Relaxed structures from a DFT study of AlEt3 adsorbed on bare Ir(111)

They can include metastable forms and reference structures, such as a clean host or a free molecule. Learned potentials proposed many of the starting structures, and made any amorphous part.

A slab (AlC6H15Ir64), relaxed in r2SCAN+rVV10 with the first 32 atoms held:
86
Lattice="10.8437 0 0 -5.4218 9.3909 0 0 0 28" pbc="T T F"
Ir 0 1.565 5
Ir 2.711 1.565 5
Ir 5.422 1.565 5
Ir 8.133 1.565 5
Ir -1.355 3.913 5
Ir 1.355 3.913 5
Ir 4.066 3.913 5
Ir 6.777 3.913 5
Ir -2.711 6.261 5
Ir 0 6.261 5
Ir 2.711 6.261 5
Ir 5.422 6.261 5
Ir -4.066 8.608 5
Ir -1.355 8.608 5
Ir 1.355 8.608 5
Ir 4.066 8.608 5
Ir 1.355 0.783 7.213
Ir 4.066 0.783 7.213
Ir 6.777 0.783 7.213
Ir 9.488 0.783 7.213
Ir 0 3.13 7.213
Ir 2.711 3.13 7.213
Ir 5.422 3.13 7.213
Ir 8.133 3.13 7.213
Ir -1.355 5.478 7.213
Ir 1.355 5.478 7.213
Ir 4.066 5.478 7.213
Ir 6.777 5.478 7.213
Ir -2.711 7.826 7.213
Ir 0 7.826 7.213
Ir 2.711 7.826 7.213
Ir 5.422 7.826 7.213
Ir 0.013 0.009 9.375
Ir 2.72 0.001 9.442
Ir -1.341 2.343 9.389
Ir 1.377 2.331 9.417
Ir 4.056 2.322 9.414
Ir 6.775 2.34 9.389
Ir -2.699 4.703 9.386
Ir 0.008 4.696 9.39
Ir 2.72 4.685 9.384
Ir 5.428 4.691 9.386
Ir -4.047 7.044 9.376
Ir 1.356 7.046 9.383
Ir 4.074 7.042 9.382
Ir -1.352 7.068 9.418
Ir -0.017 9.387 9.408
Ir 2.713 9.389 9.386
Ir 1.353 3.937 11.547
Ir 4.081 3.932 11.547
Ir 1.393 8.607 11.547
Ir -0.026 1.565 11.561
Ir 5.455 1.581 11.552
Ir 8.138 1.569 11.561
Ir -1.355 3.913 11.56
Ir 6.791 3.915 11.56
Ir -2.718 6.242 11.559
Ir 0.018 6.244 11.553
Ir 2.722 6.263 11.556
Ir 5.425 6.258 11.557
Ir -4.13 8.575 11.557
Ir 4.07 8.603 11.555
Ir 2.719 1.628 11.799
Ir -1.285 8.576 11.781
Al -2.949 9.187 13.58
C 2.668 2.147 13.919
C -0.783 8.54 13.918
H 0.236 8.94 13.894
H 1.839 2.859 13.964
H 4.152 3.732 13.979
H -0.079 6.51 14.114
H 4.817 2.154 14.372
C 3.929 2.782 14.488
H 4.927 8.835 14.543
H -1.768 6.688 14.562
C -0.795 7.181 14.606
H -1.242 9.289 14.611
H 2.322 1.412 14.683
H -3.917 7.487 15.181
C -3.862 8.581 15.223
H 0.14 0.862 15.36
C -5.275 9.158 15.369
H 3.801 3.012 15.553
H -0.499 7.274 15.656
H -3.257 8.821 16.108
H 5.093 8.841 16.301

A slab (AlC6H15Ir64), relaxed in r2SCAN+rVV10 with the first 32 atoms held:
86
Lattice="10.8437 0 0 -5.4218 9.3909 0 0 0 28" pbc="T T F"
Ir 0 1.565 5
Ir 2.711 1.565 5
Ir 5.422 1.565 5
Ir 8.133 1.565 5
Ir -1.355 3.913 5
Ir 1.355 3.913 5
Ir 4.066 3.913 5
Ir 6.777 3.913 5
Ir -2.711 6.261 5
Ir 0 6.261 5
Ir 2.711 6.261 5
Ir 5.422 6.261 5
Ir -4.066 8.608 5
Ir -1.355 8.608 5
Ir 1.355 8.608 5
Ir 4.066 8.608 5
Ir 1.355 0.783 7.213
Ir 4.066 0.783 7.213
Ir 6.777 0.783 7.213
Ir 9.488 0.783 7.213
Ir 0 3.13 7.213
Ir 2.711 3.13 7.213
Ir 5.422 3.13 7.213
Ir 8.133 3.13 7.213
Ir -1.355 5.478 7.213
Ir 1.355 5.478 7.213
Ir 4.066 5.478 7.213
Ir 6.777 5.478 7.213
Ir -2.711 7.826 7.213
Ir 0 7.826 7.213
Ir 2.711 7.826 7.213
Ir 5.422 7.826 7.213
Ir -1.348 2.341 9.36
Ir 4.071 2.348 9.381
Ir 1.357 2.354 9.386
Ir 6.788 2.355 9.386
Ir -2.693 4.715 9.419
Ir -0.003 4.711 9.414
Ir 2.706 4.696 9.387
Ir 5.439 4.696 9.39
Ir -4.046 7.034 9.406
Ir 1.343 7.031 9.406
Ir 4.071 7.038 9.393
Ir -5.412 9.387 9.387
Ir -2.699 9.379 9.384
Ir 0.004 9.381 9.382
Ir 2.713 9.388 9.388
Ir -1.347 7.023 9.451
Ir 2.735 6.26 11.55
Ir -4.074 8.641 11.547
Ir 1.364 8.629 11.545
Ir -0.003 1.569 11.554
Ir 2.716 1.574 11.554
Ir 5.426 1.577 11.556
Ir 8.141 1.567 11.555
Ir -1.343 3.862 11.554
Ir 1.38 3.901 11.567
Ir 4.07 3.909 11.558
Ir 6.764 3.9 11.564
Ir 5.405 6.26 11.553
Ir 4.069 8.619 11.561
Ir -1.356 8.652 11.553
Ir -2.759 6.297 11.798
Ir 0.048 6.284 11.809
Al -1.421 5.147 13.605
C 0.489 6.54 13.931
C -3.067 6.703 13.928
H -3.23 7.785 13.905
H 1.522 6.186 13.995
H 1.11 8.621 13.968
H 5.662 6.301 14.1
H -0.596 8.406 14.331
C 0.392 7.958 14.474
H -0.224 2.418 14.554
H 6.652 4.923 14.552
C 6.596 6.013 14.599
H -2.2 6.676 14.631
H 0.019 5.886 14.703
H 8.446 3.462 15.214
C -1.479 4.059 15.249
C -0.268 3.13 15.384
H 0.68 3.678 15.376
H 0.633 7.981 15.543
H 6.518 6.311 15.651
H -1.569 4.704 16.133
H -0.299 2.553 16.313

A slab (AlC6H15Ir64), relaxed in r2SCAN+rVV10 with the first 32 atoms held:
86
Lattice="10.8437 0 0 -5.4218 9.3909 0 0 0 28" pbc="T T F"
Ir 0 1.565 5
Ir 2.711 1.565 5
Ir 5.422 1.565 5
Ir 8.133 1.565 5
Ir -1.355 3.913 5
Ir 1.355 3.913 5
Ir 4.066 3.913 5
Ir 6.777 3.913 5
Ir -2.711 6.261 5
Ir 0 6.261 5
Ir 2.711 6.261 5
Ir 5.422 6.261 5
Ir -4.066 8.608 5
Ir -1.355 8.608 5
Ir 1.355 8.608 5
Ir 4.066 8.608 5
Ir 1.355 0.783 7.213
Ir 4.066 0.783 7.213
Ir 6.777 0.783 7.213
Ir 9.488 0.783 7.213
Ir 0 3.13 7.213
Ir 2.711 3.13 7.213
Ir 5.422 3.13 7.213
Ir 8.133 3.13 7.213
Ir -1.355 5.478 7.213
Ir 1.355 5.478 7.213
Ir 4.066 5.478 7.213
Ir 6.777 5.478 7.213
Ir -2.711 7.826 7.213
Ir 0 7.826 7.213
Ir 2.711 7.826 7.213
Ir 5.422 7.826 7.213
Ir 1.354 2.35 9.401
Ir 4.066 2.346 9.391
Ir 6.791 2.347 9.392
Ir -1.337 2.353 9.4
Ir -2.706 4.697 9.378
Ir 0.006 4.699 9.42
Ir 2.705 4.692 9.397
Ir 5.428 4.696 9.387
Ir -4.054 7.042 9.397
Ir -1.338 7.032 9.409
Ir 1.348 7.031 9.409
Ir 4.07 7.043 9.393
Ir -5.417 9.381 9.37
Ir -2.702 9.384 9.391
Ir 0.007 9.385 9.387
Ir 2.717 9.388 9.394
Ir 0.011 1.534 11.594
Ir 2.727 1.559 11.562
Ir 5.429 1.574 11.558
Ir 8.129 1.562 11.567
Ir -1.368 3.929 11.587
Ir 1.373 3.919 11.598
Ir 4.078 3.913 11.561
Ir 6.782 3.913 11.559
Ir -2.718 6.254 11.56
Ir 2.737 6.261 11.558
Ir 5.427 6.262 11.565
Ir -4.066 8.61 11.562
Ir -1.361 8.626 11.555
Ir 1.371 8.624 11.555
Ir 4.076 8.61 11.562
Ir 0.006 6.295 11.708
Al -0.161 2.929 13.715
C 0.022 6.426 13.824
H 0.955 5.95 14.129
H -1.004 8.327 14.133
H 2.297 3.976 14.192
H -0.809 5.798 14.161
H 0.761 8.446 14.166
H 8.455 1.911 14.373
C -0.087 7.804 14.439
H 7.93 4.366 14.61
H 2.018 2.348 14.719
C 1.555 3.346 14.691
C 9.136 2.577 14.921
C 8.37 3.796 15.436
H -0.105 7.731 15.534
H 9.529 1.987 15.761
H -1.827 4.478 15.996
H 7.551 3.508 16.102
C 1.274 3.863 16.106
H 0.833 4.862 16.095
H 0.585 3.213 16.649
H 2.198 3.925 16.69

The free adsorbate (AlC6H15), relaxed in r2SCAN+rVV10:
22
AlC6H15
Al -0.262 0.351 -0.08
C 0.94 3.076 -0.007
C -0.38 2.31 -0.162
H 1.642 2.833 -0.808
H 0.801 4.161 -0.021
H 1.441 2.828 0.932
H -0.874 2.599 -1.099
H -1.087 2.631 0.616
C 1.652 -1.952 0.381
C 1.458 -0.433 0.455
H 1.516 -2.325 -0.637
H 2.651 -2.259 0.704
H 0.932 -2.482 1.007
H 1.652 -0.084 1.48
H 2.235 0.073 -0.135
C -1.913 -2.182 -0.182
C -1.871 -0.687 -0.522
H -1.778 -2.356 0.888
H -2.863 -2.645 -0.463
H -1.121 -2.733 -0.69
H -2.723 -0.173 -0.057
H -2.047 -0.552 -1.599

A slab (AlC6H15Ir64), relaxed in rev-vdW-DF2 with the first 32 atoms held:
86
Lattice="10.9141 0 0 -5.4571 9.4519 0 0 0 28.182" pbc="T T F"
Ir 0 1.575 5.033
Ir 2.729 1.575 5.033
Ir 5.457 1.575 5.033
Ir 8.186 1.575 5.033
Ir -1.364 3.938 5.033
Ir 1.364 3.938 5.033
Ir 4.092 3.938 5.033
Ir 6.821 3.938 5.033
Ir -2.729 6.302 5.033
Ir 0 6.302 5.033
Ir 2.729 6.302 5.033
Ir 5.457 6.302 5.033
Ir -4.092 8.664 5.033
Ir -1.364 8.664 5.033
Ir 1.364 8.664 5.033
Ir 4.092 8.664 5.033
Ir 1.364 0.788 7.26
Ir 4.092 0.788 7.26
Ir 6.821 0.788 7.26
Ir 9.55 0.788 7.26
Ir 0 3.15 7.26
Ir 2.729 3.15 7.26
Ir 5.457 3.15 7.26
Ir 8.186 3.15 7.26
Ir -1.364 5.514 7.26
Ir 1.364 5.514 7.26
Ir 4.092 5.514 7.26
Ir 6.821 5.514 7.26
Ir -2.729 7.877 7.26
Ir 0 7.877 7.26
Ir 2.729 7.877 7.26
Ir 5.457 7.877 7.26
Ir 2.723 0.004 9.437
Ir 8.195 0.001 9.443
Ir 4.088 2.367 9.436
Ir 6.827 2.362 9.45
Ir 5.449 4.72 9.448
Ir -4.091 7.099 9.448
Ir -1.361 7.085 9.449
Ir 1.368 7.08 9.443
Ir 4.095 7.087 9.444
Ir 0.002 9.451 9.443
Ir 0.01 0.026 9.477
Ir -1.338 2.362 9.472
Ir 1.361 2.365 9.508
Ir -2.719 4.721 9.451
Ir 0.016 4.704 9.474
Ir 2.712 4.704 9.477
Ir 2.796 1.538 11.643
Ir 5.458 1.573 11.634
Ir 8.152 1.571 11.62
Ir 4.118 3.938 11.637
Ir 6.813 3.944 11.636
Ir -1.399 3.961 11.631
Ir -2.737 6.307 11.636
Ir -0.012 6.331 11.621
Ir 2.738 6.32 11.621
Ir 5.462 6.299 11.631
Ir -4.081 8.644 11.639
Ir 4.083 8.643 11.621
Ir -1.361 8.664 11.633
Ir 1.36 8.666 11.629
Ir -0.069 1.542 11.855
Ir 1.361 4.008 11.859
Al 1.6 2.2 13.663
H 9.156 1.761 13.894
C -0.698 1.446 13.958
C 1.192 4.558 13.982
H 0.339 5.26 13.963
H 2.653 6.167 14.075
H 4.215 8.8 14.118
C 10.299 0.09 14.65
H -0.306 2.233 14.644
H 3.31 4.606 14.587
C 2.405 5.23 14.615
H 0.8 3.802 14.708
H -5.054 9.127 14.676
H 4.115 0.626 14.773
H -2.73 9.036 15.094
C 3.251 0.489 15.442
C 2.339 1.725 15.439
H 9.922 0.16 15.686
H 2.195 5.503 15.665
H 2.906 2.603 15.793
H 1.508 1.593 16.153
H 3.64 0.276 16.452

A slab (AlC6H15Ir64), relaxed in vdW-DF2 with the first 32 atoms held:
86
Lattice="11.2731 0 0 -5.6365 9.7628 0 0 0 29.1088" pbc="T T F"
Ir 0 1.627 5.198
Ir 2.818 1.627 5.198
Ir 5.637 1.627 5.198
Ir 8.455 1.627 5.198
Ir -1.409 4.068 5.198
Ir 1.409 4.068 5.198
Ir 4.227 4.068 5.198
Ir 7.045 4.068 5.198
Ir -2.818 6.509 5.198
Ir 0 6.509 5.198
Ir 2.818 6.509 5.198
Ir 5.637 6.509 5.198
Ir -4.227 8.949 5.198
Ir -1.409 8.949 5.198
Ir 1.409 8.949 5.198
Ir 4.227 8.949 5.198
Ir 1.409 0.814 7.499
Ir 4.227 0.814 7.499
Ir 7.045 0.814 7.499
Ir 9.864 0.814 7.499
Ir 0 3.254 7.499
Ir 2.818 3.254 7.499
Ir 5.637 3.254 7.499
Ir 8.455 3.254 7.499
Ir -1.409 5.695 7.499
Ir 1.409 5.695 7.499
Ir 4.227 5.695 7.499
Ir 7.045 5.695 7.499
Ir -2.818 8.136 7.499
Ir 0 8.136 7.499
Ir 2.818 8.136 7.499
Ir 5.637 8.136 7.499
Ir 2.802 0.009 9.741
Ir 5.634 0.001 9.744
Ir 8.466 0.006 9.745
Ir 4.212 2.45 9.739
Ir 1.409 7.309 9.744
Ir 0.009 0.038 9.788
Ir -1.376 2.443 9.775
Ir 1.405 2.443 9.812
Ir 7.051 2.443 9.757
Ir -2.806 4.875 9.763
Ir 0.015 4.851 9.777
Ir 2.79 4.854 9.789
Ir 5.621 4.877 9.754
Ir -4.231 7.338 9.754
Ir -1.41 7.317 9.756
Ir 4.226 7.322 9.752
Ir 2.887 1.589 12.029
Ir 5.634 1.626 12.012
Ir 8.419 1.624 11.994
Ir -1.427 4.079 12.018
Ir 4.243 4.071 12.022
Ir 7.032 4.077 12.017
Ir -2.833 6.517 12.017
Ir -0.014 6.54 11.996
Ir 2.824 6.527 11.998
Ir 5.641 6.506 12.01
Ir -4.224 8.936 12.023
Ir 4.217 8.932 11.999
Ir -1.409 8.95 12.012
Ir 1.4 8.953 12.003
Ir -0.103 1.579 12.438
Ir 1.402 4.173 12.426
Al 1.766 2.231 14.1
H 9.353 1.72 14.441
C 10.414 1.474 14.538
H 0.335 5.543 14.493
C 1.153 4.821 14.554
H 2.656 6.396 14.721
H 4.348 9.107 14.759
H -0.455 2.287 15.151
H 0.75 4.029 15.2
H 3.252 4.824 15.239
C 2.371 5.469 15.23
C 10.559 0.128 15.264
H -5.319 9.54 15.328
H 4.129 0.666 15.49
H -2.942 9.453 15.779
C 2.343 1.862 15.965
C 3.225 0.591 16.101
H 10.169 0.218 16.286
H 2.907 2.735 16.312
H 2.125 5.723 16.269
H 1.469 1.785 16.622
H 3.536 0.437 17.138

A slab (Ir64), relaxed in vdW-DF2 with the first 32 atoms held:
64
Lattice="11.2731 0 0 -5.6365 9.7628 0 0 0 29.1088" pbc="T T F"
Ir 0 1.627 5.198
Ir 2.818 1.627 5.198
Ir 5.637 1.627 5.198
Ir 8.455 1.627 5.198
Ir -1.409 4.068 5.198
Ir 1.409 4.068 5.198
Ir 4.227 4.068 5.198
Ir 7.045 4.068 5.198
Ir -2.818 6.509 5.198
Ir 0 6.509 5.198
Ir 2.818 6.509 5.198
Ir 5.637 6.509 5.198
Ir -4.227 8.949 5.198
Ir -1.409 8.949 5.198
Ir 1.409 8.949 5.198
Ir 4.227 8.949 5.198
Ir 1.409 0.814 7.499
Ir 4.227 0.814 7.499
Ir 7.045 0.814 7.499
Ir 9.864 0.814 7.499
Ir 0 3.254 7.499
Ir 2.818 3.254 7.499
Ir 5.637 3.254 7.499
Ir 8.455 3.254 7.499
Ir -1.409 5.695 7.499
Ir 1.409 5.695 7.499
Ir 4.227 5.695 7.499
Ir 7.045 5.695 7.499
Ir -2.818 8.136 7.499
Ir 0 8.136 7.499
Ir 2.818 8.136 7.499
Ir 5.637 8.136 7.499
Ir -1.407 2.439 9.761
Ir 1.412 2.439 9.76
Ir 4.23 2.439 9.761
Ir 7.048 2.439 9.76
Ir -2.816 4.88 9.76
Ir 0.003 4.88 9.76
Ir 2.821 4.88 9.76
Ir 5.639 4.88 9.76
Ir -4.225 7.321 9.76
Ir -1.407 7.321 9.76
Ir 1.412 7.321 9.76
Ir 4.23 7.321 9.76
Ir -5.634 9.761 9.76
Ir -2.816 9.761 9.76
Ir 0.002 9.761 9.761
Ir 2.821 9.761 9.761
Ir 0.005 1.625 12.021
Ir 2.822 1.625 12.022
Ir 5.641 1.625 12.022
Ir 8.459 1.625 12.022
Ir -1.406 4.066 12.022
Ir 1.414 4.065 12.021
Ir 4.231 4.066 12.022
Ir 7.05 4.065 12.022
Ir -2.814 6.506 12.022
Ir 0.004 6.506 12.022
Ir 2.823 6.506 12.022
Ir 5.64 6.506 12.022
Ir -4.224 8.947 12.022
Ir -1.405 8.947 12.022
Ir 1.413 8.947 12.023
Ir 4.232 8.947 12.022
